Relaxed crystal structures

Cu3MnO6 (P-3m1), relaxed in r2SCAN+U:
{"group": "P-3m1", "cell": {"a": 5.75, "c": 4.066}, "sites": [["Cu", "3e", 0.5, 0, 0], ["Mn", "1a", 0, 0, 0], ["O", "6i", 0.1728, 0.8272, 0.2156]]}

CuMnTeO6 (P1), relaxed in r2SCAN+U:
{"group": "P1", "cell": {"a": 4.965, "b": 5.004, "c": 5.262, "alpha": 66.45, "beta": 88.21, "gamma": 61.67}, "sites": [["Cu", "1a", 0, 0, 0], ["Mn", "1a", 0.2086, 0.5854, 0.5729], ["Te", "1a", 0.5362, 0.9404, 0.5471], ["O", "1a", 0.1848, 0.998, 0.3339], ["O", "1a", 0.2719, 0.1396, 0.7804], ["O", "1a", 0.4377, 0.3937, 0.3422], ["O", "1a", 0.5626, 0.5128, 0.7736], ["O", "1a", 0.8285, 0.774, 0.3195], ["O", "1a", 0.9221, 0.7871, 0.7838]]}

LiCuMnTeO6 (P1), relaxed in r2SCAN+U:
{"group": "P1", "cell": {"a": 4.932, "b": 5.287, "c": 5.238, "alpha": 66.95, "beta": 89.49, "gamma": 61.27}, "sites": [["Li", "1a", 0.73, 0.53, 0.14], ["Cu", "1a", -0.017, 0.0132, -0.0263], ["Mn", "1a", 0.1778, 0.6106, 0.5679], ["Te", "1a", 0.4804, 0.9991, 0.5036], ["O", "1a", 0.1167, 1.1008, 0.2688], ["O", "1a", 0.234, 0.1589, 0.7506], ["O", "1a", 0.4213, 0.4212, 0.3306], ["O", "1a", 0.5338, 0.583, 0.7441], ["O", "1a", 0.7755, 0.8242, 0.2828], ["O", "1a", 0.885, 0.8223, 0.7635]]}

AgCuMnO4 (P2/m), relaxed in r2SCAN+U:
{"group": "P2/m", "cell": {"a": 5.555, "b": 2.815, "c": 7.114, "beta": 125.28}, "sites": [["Mn", "1a", 0, 0, 0], ["Cu", "1e", 0.5, 0.5, 0], ["Ag", "1h", 0.5, 0.5, 0.5], ["O", "2n", 0.0669, 0.5, 0.202], ["O", "2m", 0.4146, 0, 1.1249]]}

LiAgCuMnO4 (Pm), relaxed in r2SCAN+U:
{"group": "Pm", "cell": {"a": 6.022, "b": 2.859, "c": 5.403, "beta": 113}, "sites": [["Mn", "1a", 0, 0, 0], ["Cu", "1b", 0.5041, 0.5, -0.0146], ["Ag", "1b", 0.5111, 0.5, 0.4824], ["Li", "1b", 0.0717, 0.5, 0.566], ["O", "1b", 0.1424, 0.5, 0.2463], ["O", "1b", 0.8662, 0.5, 0.7538], ["O", "1a", 0.2593, 0, 0.8628], ["O", "1a", 0.7371, 0, 0.1064]]}

CuMnVO6 (P21/m), relaxed in r2SCAN+U:
{"group": "P2_1/m", "cell": {"a": 6.199, "b": 5.951, "c": 6, "beta": 105.02}, "sites": [["Mn", "2a", 0, 0, 0], ["Cu", "2e", -0.0284, 0.25, 0.4892], ["V", "2e", 0.397, 0.25, 0.3103], ["O", "2e", 0.9396, 0.25, 0.1789], ["O", "2e", 0.0276, 0.25, 0.8079], ["O", "4f", 0.3056, 0.0199, 0.1427], ["O", "2e", 0.268, 0.25, 0.5387], ["O", "2e", 0.6725, 0.25, 0.4425]]}

CuMnTeO6 (Pnn2), relaxed in r2SCAN+U:
{"group": "Pnn2", "cell": {"a": 4.65, "b": 5.137, "c": 8.242}, "sites": [["Te", "2a", 0, 0, 0.09], ["Mn", "2b", 0, 0.5, 0.9051], ["Cu", "2a", 0, 0, 0.7183], ["O", "4c", 0.2203, 0.326, 0.0679], ["O", "4c", 0.1966, 0.8232, 0.908], ["O", "4c", 0.2579, 0.857, 0.241]]}

CuMn2O5 (P-1), relaxed in r2SCAN+U:
{"group": "P-1", "cell": {"a": 4.947, "b": 7.475, "c": 5.491, "alpha": 57.74, "beta": 97.46, "gamma": 110.19}, "sites": [["Cu", "2i", 0.9551, 0.819, 0.4338], ["Mn", "2i", 0.5867, 0.1925, -0.0006], ["Mn", "2i", 0.2004, 0.3995, -0.0162], ["O", "2i", 0.3402, 0.9083, 0.2177], ["O", "2i", 0.9138, 0.1266, 0.2393], ["O", "2i", 0.7052, 0.7001, 0.2248], ["O", "2i", 0.5058, 0.3131, 0.2065], ["O", "2i", 0.1154, 0.5068, 0.2162]]}
